Relaxed structures from a DFT study of these cases:
- an O vacancy near the interface of amorphous SiO2 on amorphous InGaZnO4
- an O vacancy with added F near the interface of amorphous SiO2 on amorphous InGaZnO4

They can include metastable forms and reference structures, such as a clean host or a free molecule. Learned potentials proposed many of the starting structures, and made any amorphous part.

A periodic cell (FGa20In20O149Si35Zn20, charge +1), relaxed in HSE06:
245
Lattice="11 0 0 0 11 0 0 0 26.3236" pbc="T T T"
Si 9.293 10.058 0.048
O 7.603 9.949 0.164
O 9.752 0.519 0.384
O 6.727 1.89 0.5
O 1.542 7.5 0.528
Zn 8.848 2.113 0.615
O 4.636 3.73 0.601
Zn 0.426 5.813 0.562
Ga 6.266 0.142 0.716
O 2.158 2.5 0.728
O 2.147 10.441 0.833
In 5.375 5.782 0.887
O 9.518 6.044 0.987
O 6.624 7.438 1.103
O 9.99 9.021 1.113
In 8.592 7.599 1.851
Ga 0.904 8.738 1.905
Zn 3.001 3.876 1.974
O 9.063 3.263 2.142
In 1.907 1.017 2.192
O 1.07 4.766 2.178
O 6.004 10.791 2.475
O 4.301 5.443 2.672
Zn 4.575 9.415 2.718
Ga 10.694 3.651 2.83
O 2.679 8.485 2.858
O 10.954 7.527 3.104
O 0.706 10.266 3.149
O 5.962 2.892 3.205
O 0.453 2.048 3.296
O 3.131 2.52 3.421
Zn 7.828 2.589 3.412
O 3.484 10.952 3.385
O 8.142 8.583 3.612
Zn 3.654 7.018 3.747
Ga 5.541 4.567 3.801
Zn 7.431 10.357 3.785
O 6.995 5.69 3.901
Zn 0.821 5.949 3.857
In 5.002 1.253 4.026
O 8.53 0.932 4.152
Ga 2.215 9.863 4.168
O 5.098 8.277 4.271
O 10.323 4.622 4.423
In 10.603 0.654 4.596
Zn 6.834 7.486 4.803
In 9.934 8.229 4.771
O 2.388 6.219 4.981
Ga 2.473 2.2 5.132
O 6.225 10.973 5.244
In 8.4 5.023 5.337
O 1.649 0.558 5.436
O 4.755 4.631 5.461
O 7.311 3.257 5.572
O 10.069 9.996 5.722
O 8.597 7.013 5.843
O 2.572 9.087 5.754
O 4.129 1.82 5.917
Zn 5.08 9.455 5.929
O 1.76 3.637 6.028
O 10.115 1.919 6.237
Zn 10.831 3.724 6.195
O 0.196 7.203 6.175
In 7.937 1.298 6.25
Ga 3.087 4.936 6.265
Ga 1.948 7.553 6.525
Ga 5.642 3.604 6.772
O 6.214 8.057 6.868
O 9.477 4.851 7.246
In 2.035 10.566 7.311
O 3.145 6.434 7.432
O 6.133 1.912 7.503
Ga 9.99 6.709 7.504
O 4.238 10.23 7.546
Zn 9.888 9.998 7.639
Ga 4.503 1.062 7.687
O 6.559 4.987 7.687
O 3.891 3.932 7.772
Zn 5.282 6.585 7.843
O 7.882 10.709 7.762
Ga 7.444 8.855 7.972
Zn 10.504 1.793 8.262
O 8.597 2.266 8.32
O 9.186 8.237 8.262
O 1.704 8.675 8.274
O 0.295 0.026 8.419
O 2.789 1.322 8.446
Ga 7.994 4.051 8.522
Ga 2.559 3.126 8.723
O 0.389 6.233 8.787
O 0.715 3.334 8.855
Ga 7.06 1.214 9.099
O 4.492 7.621 9.367
In 2.291 7.013 9.451
O 5.173 0.71 9.62
Ga 10.834 4.751 9.684
O 6.831 8.917 9.713
In 4.783 9.658 9.666
O 6.829 3.127 9.821
O 8.979 4.957 9.836
Zn 0.966 9.621 9.976
O 3.357 3.19 10.488
O 7.782 0.505 10.659
Zn 5.266 3.834 10.703
O 2.928 10.139 10.745
O 3.365 5.915 10.895
In 8.433 9.473 10.935
O 10.389 10.194 10.928
In 3.206 1.149 11
O 6.194 5.656 11.051
Ga 4.901 6.92 11.063
O 1.363 7.998 11.188
O 9.967 2.321 11.349
Ga 8.029 5.684 11.298
O 0.482 4.995 11.418
In 7.933 2.392 11.481
Zn 2.387 4.494 11.693
O 8.894 7.228 11.734
Ga 10.729 0.75 11.881
O 4.772 8.523 12.01
O 1.408 1.468 12.084
O 5.972 2.687 12.307
O 8.297 4.249 12.44
In 0.1 6.946 12.48
Zn 10.325 3.863 12.583
In 2.682 8.838 12.732
O 7.562 9.466 12.817
O 3.76 1.491 13.061
Ga 5.702 9.427 13.421
O 9.951 0.042 13.473
Si 5.284 1.774 13.502
O 6.007 0.312 13.553
O 2.688 4.305 13.593
O 2.118 6.895 13.621
Zn 8.274 7.779 13.657
Zn 7.973 0.131 13.806
O 10.262 5.571 13.822
O 10.171 8.344 13.781
O 1.282 9.946 13.754
In 1.992 2.238 13.998
O 8.326 2.047 14.106
O 4.607 6.221 14.146
O 10.918 2.793 14.153
In 7.073 3.863 14.18
Si 10.764 9.793 14.193
Si 3.033 5.745 14.32
O 7.155 5.877 14.298
O 4.005 9.468 14.379
O 6.426 8.21 14.632
O 5.517 2.702 14.787
Si 9.606 2.495 15.026
Si 5.943 6.709 14.966
Si 9.897 5.373 15.351
O 8.996 3.987 15.503
O 10.333 9.981 15.757
O 2.91 5.565 15.911
O 2.169 2.036 15.959
F 9.085 6.59 15.955
Si 4.003 9.736 15.995
O 9.86 1.528 16.272
O 0.186 5.167 16.254
O 5.346 10.6 16.27
O 7.891 10.871 16.417
O 2.705 10.523 16.517
O 5.912 6.541 16.575
Si 9.505 10.991 16.687
O 4.126 8.375 16.848
Si 2.422 1.004 17.14
Si 6.488 0.196 17.22
O 4.412 3.786 17.222
Si 3.341 4.976 17.346
O 6.254 1.785 17.422
Si 4.995 7.306 17.694
Si 0.496 5.216 17.825
O 3.72 1.405 18.037
Si 4.914 2.484 18.033
O 1.947 4.54 18.056
O 1.174 0.948 18.162
O 4.02 6.144 18.242
O 9.873 10.704 18.216
O 0.498 6.771 18.284
O 10.346 4.418 18.616
O 6.504 10.509 18.676
O 5.829 8.008 18.909
Si 10.896 0.634 19.076
O 10.007 1.935 19.423
O 5.293 2.931 19.538
O 2.494 8.032 19.506
Si 1.086 7.265 19.697
Si 5.866 9.452 19.711
Si 10.211 3.449 19.898
O 4.32 9.771 20.09
O 0.349 10.919 20.431
O 0.113 8.3 20.461
O 3.072 3.889 20.582
O 1.331 5.961 20.604
Si 3.306 8.701 20.737
O 0.568 3.472 20.754
Si 4.652 3.712 20.78
O 8.97 3.961 20.805
O 5.267 5.205 20.896
O 6.631 9.566 21.128
Si 1.711 4.505 21.16
Si 0.622 9.601 21.3
O 4.083 7.549 21.574
O 2.201 9.444 21.651
Si 5.001 6.308 22.041
O 4.91 2.894 22.138
Si 8.738 3.842 22.394
O 6.463 6.846 22.413
Si 6.726 10.205 22.642
O 7.486 2.891 22.691
O 10.839 9.692 22.688
O 6.043 0.67 22.778
O 1.822 4.691 22.753
O 8.908 7.903 22.828
O 8.318 10.459 22.883
Si 6.053 2.249 23.064
O 10.116 3.339 23.055
O 8.469 5.295 23.113
Si 7.821 6.796 23.239
O 4.298 5.544 23.308
Si 9.414 9.372 23.332
O 6.118 9.235 23.759
Si 2.864 5.051 23.913
O 5.697 2.629 24.603
Si 10.555 3.417 24.613
O 2.329 6.345 24.741
O 0.729 2.34 24.848
O 2.956 3.699 24.813
O 7.554 6.894 24.84
O 9.616 9.415 24.924
O 2.97 0.917 25.118
O 2.807 9.087 25.076
O 10.878 4.916 25.179
Si 2.239 2.362 25.438
O 9.13 3.161 25.374
In 6.17 8.434 25.605
In 8.676 5.237 25.654
Si 2.732 7.58 25.711
Si 3.152 10.475 25.883
Si 5.919 3.151 26.117
O 6.813 4.522 26.221
O 4.284 7.275 26.174
O 4.763 10.299 26.31

A periodic cell (Ga20In20O150Si35Zn20), relaxed in r2SCAN:
245
Lattice="11 0 0 0 11 0 0 0 26.3236" pbc="T T T"
Si 9.304 10.054 0.071
O 4.751 10.271 0.07
O 7.609 9.942 0.159
O 9.754 0.52 0.427
O 6.739 1.877 0.477
O 1.547 7.473 0.528
O 4.644 3.714 0.622
Zn 0.455 5.779 0.578
Ga 6.283 0.133 0.74
Zn 8.85 2.113 0.671
O 2.166 2.504 0.751
O 2.098 10.418 0.839
In 5.395 5.768 0.908
O 9.547 6.012 0.994
O 6.639 7.434 1.136
O 10.002 9.009 1.129
In 8.627 7.556 1.898
Ga 0.917 8.73 1.901
Zn 3.009 3.881 2.003
In 1.916 1.011 2.212
O 9.051 3.285 2.173
O 1.091 4.761 2.198
O 6.05 10.783 2.503
O 4.307 5.431 2.684
Zn 4.621 9.39 2.71
O 2.709 8.468 2.842
Ga 10.698 3.654 2.854
O 10.952 7.508 3.094
O 5.985 2.883 3.169
O 0.716 10.239 3.182
O 0.448 2.04 3.293
O 3.153 2.512 3.435
O 3.519 10.936 3.359
Zn 7.851 2.589 3.478
O 8.157 8.568 3.643
Ga 5.578 4.558 3.794
Zn 3.683 7.012 3.753
Zn 7.464 10.338 3.821
O 7.032 5.69 3.9
Zn 0.827 5.95 3.892
In 5.043 1.238 4.031
O 8.554 0.911 4.166
Ga 2.256 9.847 4.163
O 5.133 8.26 4.278
O 10.349 4.619 4.451
In 10.631 0.646 4.626
In 9.962 8.243 4.787
Zn 6.862 7.47 4.853
O 2.416 6.209 4.967
Ga 2.524 2.198 5.16
O 6.251 10.942 5.276
O 1.698 0.552 5.432
In 8.408 4.995 5.386
O 7.324 3.21 5.538
O 4.791 4.626 5.45
O 2.64 9.068 5.739
O 10.07 10.001 5.779
O 4.194 1.828 5.937
O 8.626 6.998 5.865
O 1.795 3.634 6.042
Zn 5.095 9.414 5.952
O 0.227 7.174 6.142
O 10.133 1.929 6.244
Zn 10.871 3.729 6.242
In 7.962 1.262 6.294
Ga 3.124 4.947 6.254
Ga 1.969 7.557 6.539
Ga 5.643 3.558 6.766
O 6.25 8.03 6.899
O 9.508 4.826 7.279
In 2.094 10.55 7.314
O 3.182 6.434 7.422
O 6.186 1.899 7.538
Ga 10.014 6.699 7.492
O 4.278 10.191 7.565
Ga 4.581 1.014 7.729
O 6.598 4.948 7.665
Zn 9.932 9.982 7.715
O 3.931 3.948 7.761
O 7.909 10.69 7.836
Zn 5.324 6.54 7.886
Ga 7.473 8.829 8.032
O 1.704 8.647 8.233
Zn 10.524 1.786 8.261
O 9.226 8.22 8.275
O 0.354 0.048 8.395
O 2.846 1.32 8.438
O 8.623 2.243 8.355
Ga 7.976 4.015 8.597
Ga 2.586 3.131 8.684
O 0.409 6.212 8.746
O 0.735 3.321 8.791
Ga 7.125 1.164 9.185
In 2.317 6.981 9.449
O 4.525 7.566 9.383
O 5.233 0.661 9.632
Ga 10.812 4.724 9.629
O 6.89 8.876 9.784
In 4.839 9.601 9.756
O 6.827 3.088 9.878
O 8.961 4.952 9.88
Zn 1.009 9.617 9.967
O 3.401 3.173 10.439
Zn 5.263 3.823 10.748
O 2.918 10.118 10.68
O 7.815 0.482 10.786
O 10.404 10.253 10.802
In 3.183 1.129 10.912
O 3.363 5.854 10.906
O 6.199 5.627 11.037
In 8.508 9.395 11.046
Ga 4.883 6.863 11.118
O 1.414 8.012 11.135
O 9.901 2.436 11.261
O 0.517 4.968 11.315
Ga 8.026 5.694 11.373
In 7.878 2.412 11.609
Zn 2.36 4.388 11.629
Ga 10.701 0.845 11.725
O 8.957 7.223 11.728
O 1.371 1.603 11.897
O 4.769 8.546 11.937
O 5.872 2.602 12.365
In 0.152 6.894 12.397
Zn 10.353 3.868 12.555
O 8.152 4.302 12.599
In 2.695 8.864 12.749
O 3.67 1.283 13.006
O 7.716 9.412 12.987
O 9.996 0.124 13.324
O 5.968 0.12 13.418
Ga 5.805 9.196 13.414
Si 5.193 1.553 13.476
O 2.573 4.244 13.532
O 2.074 6.906 13.559
O 10.423 8.473 13.561
O 10.466 5.442 13.721
O 1.413 10.202 13.705
Zn 7.976 0.131 13.75
In 1.956 2.14 13.946
Zn 8.534 7.785 13.877
O 4.5 6.111 13.967
O 6.514 7.561 14.006
O 8.286 1.99 14.125
O 10.899 2.668 14.052
Si 10.868 9.929 14.058
Si 2.939 5.692 14.222
In 6.913 3.655 14.34
O 4.119 9.245 14.456
O 5.374 2.337 14.844
Si 9.615 2.508 14.992
Si 5.754 6.521 14.983
Si 9.812 5.484 15.212
O 9.045 3.99 15.404
O 6.479 5.2 15.434
O 8.873 6.725 15.397
O 10.33 10.05 15.609
O 2.858 5.588 15.828
O 2.091 2.341 15.948
Si 3.956 9.821 15.992
O 2.746 10.869 16.137
O 9.855 1.554 16.26
O 0.043 5.36 16.251
O 5.396 10.517 16.292
O 5.543 7.323 16.37
O 7.903 10.861 16.47
Si 9.528 0 16.632
Si 2.428 1.207 17.017
Si 6.489 0.22 17.235
O 4.395 3.875 17.212
O 3.665 8.741 17.168
Si 3.277 5.032 17.277
O 6.27 1.824 17.385
Si 4.692 7.599 17.706
Si 0.425 5.309 17.788
O 3.733 1.486 17.955
Si 4.936 2.561 17.976
O 1.881 4.606 17.995
O 1.223 0.987 18.075
O 3.932 6.245 18.139
O 9.966 10.682 18.143
O 0.499 6.839 18.341
O 10.321 4.476 18.628
O 6.436 10.619 18.742
Si 10.957 0.65 18.997
O 5.612 8.147 18.951
O 10.047 1.941 19.358
O 5.321 2.992 19.495
O 2.508 8.066 19.629
Si 1.09 7.292 19.759
Si 5.771 9.565 19.768
Si 10.22 3.454 19.865
O 4.256 9.911 20.259
O 0.431 10.938 20.355
O 3.071 3.899 20.515
O 0.102 8.32 20.526
O 0.57 3.472 20.742
Si 4.657 3.766 20.731
O 1.329 5.978 20.658
O 8.975 3.917 20.808
O 5.218 5.282 20.872
Si 3.286 8.771 20.863
Si 1.722 4.5 21.143
O 6.601 9.597 21.163
Si 0.598 9.658 21.311
O 4.088 7.622 21.691
O 2.148 9.474 21.773
O 4.926 2.959 22.102
Si 5.004 6.347 22.068
Si 8.755 3.83 22.4
O 6.488 6.851 22.419
O 10.746 9.845 22.648
O 7.489 2.899 22.722
O 1.874 4.63 22.744
Si 6.649 10.223 22.684
O 5.975 0.699 22.784
O 8.913 7.939 22.841
O 8.228 10.483 22.992
Si 6.03 2.282 23.056
O 10.128 3.319 23.073
O 8.507 5.303 23.111
Si 7.848 6.803 23.245
O 4.335 5.54 23.333
Si 9.38 9.422 23.354
O 6.009 9.25 23.787
Si 2.891 5.033 23.915
O 5.66 2.653 24.596
Si 10.574 3.385 24.633
O 2.332 6.336 24.721
O 2.975 3.692 24.838
O 7.576 6.902 24.85
O 0.754 2.309 24.856
O 9.654 9.43 24.94
O 2.819 9.072 25.093
O 3 0.905 25.159
O 10.912 4.889 25.189
O 9.151 3.129 25.404
Si 2.26 2.353 25.462
In 6.171 8.423 25.627
In 8.696 5.221 25.653
Si 2.74 7.556 25.711
Si 3.149 10.454 25.918
Si 5.918 3.143 26.116
O 6.823 4.513 26.21
O 4.293 7.248 26.178

A periodic cell (FGa20In20O150Si35Zn20, charge -1), relaxed in r2SCAN:
246
Lattice="11 0 0 0 11 0 0 0 26.3236" pbc="T T T"
Si 9.307 10.046 0.114
O 4.747 10.255 0.1
O 7.615 9.949 0.241
O 9.77 0.519 0.428
O 6.722 1.871 0.415
O 1.575 7.449 0.528
Zn 8.849 2.117 0.599
O 4.659 3.74 0.564
Zn 0.473 5.76 0.563
Ga 6.269 0.14 0.746
O 2.193 2.483 0.727
O 2.088 10.391 0.816
In 5.433 5.777 0.916
O 9.567 5.993 0.996
O 6.662 7.449 1.164
O 10.016 9.029 1.199
In 8.652 7.549 1.893
Ga 0.938 8.722 1.881
Zn 3.021 3.862 1.96
In 1.9 0.991 2.187
O 9.057 3.208 2.18
O 1.079 4.717 2.192
O 6.054 10.788 2.518
O 4.322 5.399 2.673
Zn 4.624 9.371 2.693
O 2.737 8.452 2.833
Ga 10.7 3.606 2.855
O 10.989 7.472 3.086
O 0.743 10.238 3.147
O 6.011 2.836 3.175
O 0.461 2.009 3.327
O 3.512 10.931 3.329
O 3.153 2.54 3.448
Zn 7.867 2.472 3.466
Zn 3.688 6.985 3.743
O 8.176 8.541 3.668
Ga 5.564 4.506 3.787
O 7.026 5.623 3.913
Zn 0.826 5.899 3.885
Zn 7.414 10.279 3.87
In 5.038 1.2 4.018
Ga 2.257 9.831 4.15
O 8.563 0.822 4.239
O 5.153 8.221 4.273
O 10.375 4.521 4.496
In 10.65 0.607 4.66
In 9.977 8.175 4.777
O 2.434 6.136 4.932
Zn 6.851 7.406 4.87
Ga 2.56 2.213 5.17
O 6.181 10.89 5.296
O 1.752 0.565 5.405
In 8.415 4.933 5.37
O 4.776 4.582 5.452
O 7.295 3.153 5.588
O 2.658 9.011 5.71
O 8.604 6.953 5.844
O 10.561 9.84 5.769
O 4.257 1.885 5.923
Zn 5.051 9.314 5.985
O 0.202 6.999 6.096
O 10.113 1.861 6.313
O 1.874 3.563 6.281
Zn 10.875 3.655 6.332
Ga 3.168 4.987 6.287
In 7.925 1.234 6.362
Ga 1.901 7.528 6.513
Ga 5.649 3.517 6.74
O 6.231 7.953 6.969
O 9.455 4.773 7.284
In 2.005 10.491 7.257
O 3.028 6.396 7.445
Ga 10.004 6.625 7.494
O 8.172 10.518 7.511
O 6.138 1.838 7.616
Zn 10.042 9.823 7.645
O 4.249 10.151 7.579
Ga 4.508 0.973 7.671
O 6.595 4.924 7.665
O 4.01 3.912 7.9
Ga 7.523 8.842 7.928
O 2.745 1.273 8.219
O 1.566 8.623 8.168
Zn 10.36 1.664 8.347
O 9.221 8.118 8.281
Ga 2.393 3.05 8.442
Zn 5.66 6.615 8.37
O 0.321 -0.001 8.465
O 8.494 2.236 8.457
Ga 7.964 4.041 8.605
O 0.555 3.258 8.747
O 0.369 6.158 8.764
Ga 6.826 1.485 9.408
In 2.279 6.979 9.4
O 4.349 7.642 9.488
O 6.85 9.095 9.642
O 5.033 0.723 9.688
Ga 10.771 4.687 9.657
Zn 4.84 4.124 9.843
In 4.763 9.62 9.761
O 6.624 3.313 9.93
O 8.938 4.94 9.915
Zn 0.909 9.672 9.988
O 3.124 3.064 10.242
O 6.259 6.103 10.433
O 3.463 5.58 10.583
O 2.829 10.134 10.729
O 7.66 0.719 10.856
In 3.121 1.144 10.943
O 10.297 10.363 10.857
In 8.344 9.674 10.965
O 1.372 8.028 11.082
Ga 7.913 5.859 11.219
O 0.522 5.001 11.319
Ga 4.761 6.748 11.326
O 9.752 2.558 11.409
Zn 2.351 4.287 11.535
O 8.946 7.314 11.674
Ga 10.551 0.934 11.825
In 7.726 2.659 11.835
O 1.255 1.628 11.938
O 4.752 8.532 12.02
O 5.691 2.528 12.35
In 0.132 6.94 12.35
Zn 10.551 3.882 12.611
O 7.611 4.657 12.586
In 2.678 8.967 12.727
O 7.579 9.515 12.9
O 3.581 1.113 13.023
O 4.551 5.733 13.075
O 9.887 0.1 13.403
O 2.183 6.892 13.384
Si 5.073 1.55 13.526
O 2.435 4.188 13.462
Ga 5.74 9.211 13.523
Zn 8.501 7.904 13.559
O 5.904 0.156 13.661
O 10.296 5.537 13.679
O 10.4 8.438 13.678
O 1.342 10.221 13.734
Zn 7.876 0.233 13.893
In 5.934 4.226 13.884
Si 3.099 5.642 13.904
In 1.878 2.028 13.973
O 8.191 2.164 14.03
O 10.839 2.713 14.114
Si 10.808 9.937 14.133
O 6.568 7.701 14.325
O 4.053 9.209 14.49
O 5.032 2.552 14.767
Si 9.461 2.611 14.973
Si 9.784 5.53 15.215
O 8.621 6.69 15.332
O 6.367 5.268 15.534
O 3.402 5.661 15.491
O 9.138 4.092 15.555
Si 6.967 6.723 15.569
O 10.333 10.076 15.693
O 2.028 1.958 15.949
Si 4.017 9.661 16.071
O 9.709 1.6 16.198
O 10.987 5.879 16.211
O 5.338 10.57 16.262
O 7.843 10.855 16.329
O 2.688 10.463 16.472
Si 9.456 0.065 16.627
Si 3.539 5.156 17.039
O 6.646 7.432 16.974
Si 2.373 0.937 17.122
O 4.239 3.719 17.084
O 4.205 8.423 17.075
Si 6.471 0.2 17.202
O 6.209 1.788 17.359
O 2.043 5.13 17.671
Si 0.522 5.698 17.728
Si 4.844 2.497 17.926
O 4.514 6.084 17.949
Si 5.279 7.493 17.851
O 3.694 1.363 17.982
O 1.159 0.833 18.168
O 9.761 10.825 18.17
O 0.469 7.146 18.433
O 10.542 4.661 18.504
O 6.523 10.524 18.67
Si 10.817 0.713 19.058
O 10.064 2.154 19.198
O 5.822 8.06 19.271
O 5.249 3.025 19.406
O 2.656 8.062 19.598
Si 10.338 3.635 19.74
Si 1.119 7.564 19.87
Si 5.926 9.587 19.855
O 4.4 9.927 20.246
O 0.092 0.069 20.458
O 3.132 4.161 20.475
O 0.67 3.585 20.637
Si 4.688 3.821 20.677
O 9.116 4.13 20.719
O 1.268 6.133 20.662
O 0.341 8.677 20.671
Si 3.408 8.782 20.843
O 5.404 5.265 20.877
Si 1.743 4.673 21.107
O 6.769 9.746 21.219
Si 0.855 10.145 21.616
O 4.182 7.596 21.666
O 2.381 9.493 21.809
O 4.937 2.939 22.015
Si 5.083 6.334 22.049
F 1.393 0.545 22.338
Si 8.836 3.93 22.295
O 7.527 3.024 22.526
O 6.53 6.887 22.462
O 1.882 4.703 22.718
Si 6.814 10.322 22.753
O 6.129 0.789 22.857
O 8.936 7.977 22.851
O 10.93 9.726 22.901
Si 6.106 2.386 22.978
O 10.166 3.355 23.009
O 8.578 5.35 23.11
O 8.393 10.546 23.066
O 4.377 5.507 23.293
Si 7.899 6.839 23.258
Si 9.492 9.412 23.417
O 6.139 9.34 23.832
Si 2.933 5.013 23.881
O 5.778 2.837 24.511
Si 10.585 3.378 24.577
O 2.99 3.644 24.771
O 2.403 6.283 24.76
O 0.744 2.3 24.863
O 7.604 6.897 24.868
O 9.595 9.317 25.035
O 2.85 9.042 25.089
O 3.024 0.884 25.158
O 10.92 4.873 25.178
O 9.146 3.122 25.332
Si 2.265 2.325 25.421
In 8.733 5.223 25.622
In 6.225 8.433 25.632
Si 2.78 7.533 25.715
Si 3.153 10.431 25.903
Si 5.955 3.184 26.077
O 4.338 7.259 26.195
O 6.896 4.515 26.304

A periodic cell (FGa20In20O150Si35Zn20, net moment 1 μB), relaxed in r2SCAN:
246
Lattice="11 0 0 0 11 0 0 0 26.3236" pbc="T T T"
O 4.798 10.329 0.012
O 6.917 4.561 0.058
Si 9.335 10.082 0.093
O 7.643 9.985 0.171
O 9.796 0.56 0.377
O 6.758 1.908 0.459
O 1.548 7.519 0.542
Zn 8.883 2.157 0.604
O 4.665 3.771 0.572
Zn 0.458 5.809 0.594
Ga 6.306 0.169 0.743
O 2.186 2.545 0.729
O 2.166 10.484 0.822
In 5.42 5.823 0.941
O 9.553 6.062 0.979
O 6.66 7.494 1.152
O 10.007 9.065 1.194
In 8.643 7.591 1.917
Ga 0.913 8.728 1.937
Zn 3.008 3.91 1.989
In 1.925 1.035 2.204
O 9.065 3.239 2.184
O 1.066 4.759 2.205
O 6.06 10.779 2.498
O 4.313 5.422 2.686
Zn 4.623 9.386 2.734
Ga 10.702 3.63 2.874
O 2.715 8.474 2.853
O 10.948 7.487 3.104
O 0.745 10.267 3.139
O 6.008 2.856 3.171
O 0.462 2.03 3.329
O 3.149 2.558 3.45
O 3.525 10.947 3.353
Zn 7.868 2.501 3.47
O 8.161 8.556 3.693
Ga 5.562 4.523 3.797
Zn 3.665 7.004 3.761
O 7.024 5.639 3.922
Zn 0.796 5.922 3.928
Zn 7.413 10.299 3.876
In 5.051 1.219 4.025
O 8.562 0.841 4.232
Ga 2.249 9.867 4.17
O 5.141 8.224 4.279
O 10.364 4.536 4.513
In 10.647 0.626 4.66
In 9.955 8.191 4.812
O 2.422 6.143 4.942
Zn 6.835 7.409 4.895
Ga 2.565 2.223 5.179
O 6.174 10.896 5.291
O 1.755 0.573 5.402
In 8.402 4.942 5.395
O 4.772 4.594 5.459
O 7.289 3.156 5.581
O 2.648 9.02 5.718
O 10.575 9.858 5.775
O 4.264 1.901 5.926
O 8.596 6.961 5.87
Zn 5.04 9.32 5.986
O 0.196 7.007 6.106
O 10.113 1.87 6.316
O 1.872 3.57 6.282
Zn 10.875 3.663 6.347
Ga 3.162 4.992 6.294
In 7.929 1.245 6.365
Ga 1.896 7.537 6.526
Ga 5.639 3.513 6.744
O 6.221 7.945 6.953
O 9.455 4.777 7.299
In 1.998 10.495 7.264
O 3.02 6.399 7.451
Ga 10.005 6.629 7.512
O 8.168 10.511 7.487
O 6.14 1.833 7.617
O 4.247 10.149 7.578
Ga 4.511 0.97 7.675
O 6.6 4.916 7.662
Zn 10.039 9.839 7.654
O 4.009 3.914 7.908
Ga 7.521 8.833 7.902
O 2.748 1.273 8.209
O 1.568 8.625 8.185
O 9.222 8.129 8.29
Zn 10.364 1.669 8.353
Zn 5.666 6.605 8.371
O 0.321 0.005 8.475
O 8.495 2.227 8.457
Ga 2.398 3.046 8.452
Ga 7.962 4.031 8.612
O 0.56 3.261 8.747
O 0.365 6.163 8.78
Ga 6.83 1.464 9.409
In 2.285 6.968 9.407
O 4.354 7.625 9.489
O 6.843 9.077 9.614
O 5.036 0.711 9.688
Ga 10.773 4.684 9.661
In 4.763 9.606 9.749
O 6.625 3.295 9.931
Zn 4.842 4.108 9.851
O 8.939 4.916 9.931
Zn 0.921 9.65 9.99
O 3.13 3.044 10.248
O 6.267 6.083 10.431
O 3.467 5.564 10.587
O 2.841 10.114 10.731
O 7.666 0.69 10.854
In 8.355 9.624 10.922
O 10.304 10.324 10.86
In 3.133 1.124 10.953
O 1.383 8.004 11.098
Ga 7.917 5.845 11.227
O 0.522 4.981 11.328
Ga 4.769 6.726 11.323
O 9.749 2.522 11.409
Zn 2.349 4.271 11.529
O 8.948 7.306 11.669
Ga 10.554 0.899 11.819
In 7.721 2.651 11.819
O 1.256 1.598 11.933
O 4.765 8.5 12.025
O 5.695 2.515 12.361
In 0.135 6.916 12.359
Zn 10.532 3.855 12.6
O 7.607 4.64 12.591
In 2.692 8.929 12.72
O 7.573 9.485 12.851
O 3.585 1.103 13.038
O 4.562 5.714 13.082
O 9.907 0.067 13.412
O 2.183 6.859 13.407
Si 5.082 1.535 13.536
O 2.44 4.161 13.456
Ga 5.757 9.19 13.517
O 10.221 5.516 13.647
Zn 8.504 7.894 13.561
O 5.91 0.136 13.659
O 10.395 8.401 13.705
O 1.355 10.172 13.726
Zn 7.89 0.213 13.77
In 5.949 4.215 13.905
Si 3.11 5.61 13.902
In 1.874 2.027 13.953
O 8.19 2.122 14.018
O 10.831 2.698 14.117
Si 10.827 9.902 14.14
O 6.633 7.733 14.389
O 4.078 9.173 14.483
O 5.048 2.534 14.783
Si 9.451 2.569 14.967
Si 9.761 5.475 15.197
O 8.649 6.66 15.427
O 9.099 4.047 15.547
O 6.36 5.286 15.548
O 3.426 5.591 15.491
Si 6.992 6.726 15.627
O 10.383 10.054 15.713
O 1.988 1.957 15.938
Si 4.032 9.649 16.048
O 0.053 5.728 16.122
O 9.701 1.568 16.206
O 5.359 10.552 16.256
O 2.683 10.445 16.405
O 7.881 10.765 16.388
Si 9.482 0.027 16.634
Si 3.599 5.092 17.032
O 6.635 7.417 17.042
Si 2.391 0.912 17.062
O 4.393 3.711 17.135
O 4.191 8.44 17.091
Si 6.502 0.154 17.2
O 6.286 1.751 17.366
O 2.092 4.931 17.639
Si 0.605 5.566 17.62
O 3.739 1.305 17.872
Si 4.902 2.417 17.915
Si 5.244 7.499 17.878
O 4.451 6.108 17.957
O 1.236 0.807 18.191
O 0.661 7.063 18.244
O 9.831 10.814 18.189
O 10.58 4.664 18.497
O 6.505 10.511 18.687
Si 10.877 0.736 19.03
O 10.138 2.161 19.217
O 5.715 8.095 19.321
O 5.152 2.771 19.487
O 2.653 8.182 19.619
Si 10.393 3.652 19.741
Si 1.198 7.477 19.695
Si 5.891 9.619 19.882
O 4.386 10.041 20.327
O 0.185 8.505 20.417
O 0.157 0.124 20.492
O 0.75 3.61 20.62
O 3.258 4.292 20.593
O 1.343 6.154 20.606
Si 4.184 2.961 20.746
O 9.168 4.137 20.707
O 5.189 5.588 20.727
F 3.166 1.756 20.848
Si 3.338 8.949 20.881
Si 1.787 4.712 21.132
O 6.761 9.782 21.23
Si 0.584 9.809 21.308
O 2.165 9.739 21.658
O 4.014 7.821 21.851
O 4.982 3.022 22.132
Si 4.934 6.503 22.062
Si 8.846 3.958 22.28
O 6.464 6.923 22.36
O 7.584 2.991 22.523
O 1.835 4.787 22.74
O 10.831 9.778 22.718
O 8.882 8.011 22.845
Si 6.776 10.346 22.769
O 6.1 0.814 22.896
Si 6.161 2.414 23.038
O 10.19 3.434 23.008
O 8.521 5.39 23.034
O 8.353 10.585 23.106
Si 7.818 6.862 23.209
O 4.316 5.614 23.288
Si 9.439 9.439 23.414
O 6.114 9.318 23.804
Si 2.894 5.101 23.908
O 5.865 2.892 24.559
Si 10.589 3.453 24.584
O 0.762 2.373 24.832
O 2.99 3.725 24.775
O 2.361 6.372 24.772
O 7.519 6.9 24.814
O 9.701 9.373 25.001
O 3.024 0.959 25.12
O 2.845 9.114 25.09
O 10.916 4.946 25.18
O 9.151 3.181 25.328
Si 2.274 2.4 25.434
In 8.711 5.282 25.625
In 6.188 8.476 25.644
Si 2.757 7.611 25.741
Si 3.188 10.512 25.891
Si 5.991 3.225 26.135
O 4.31 7.311 26.22
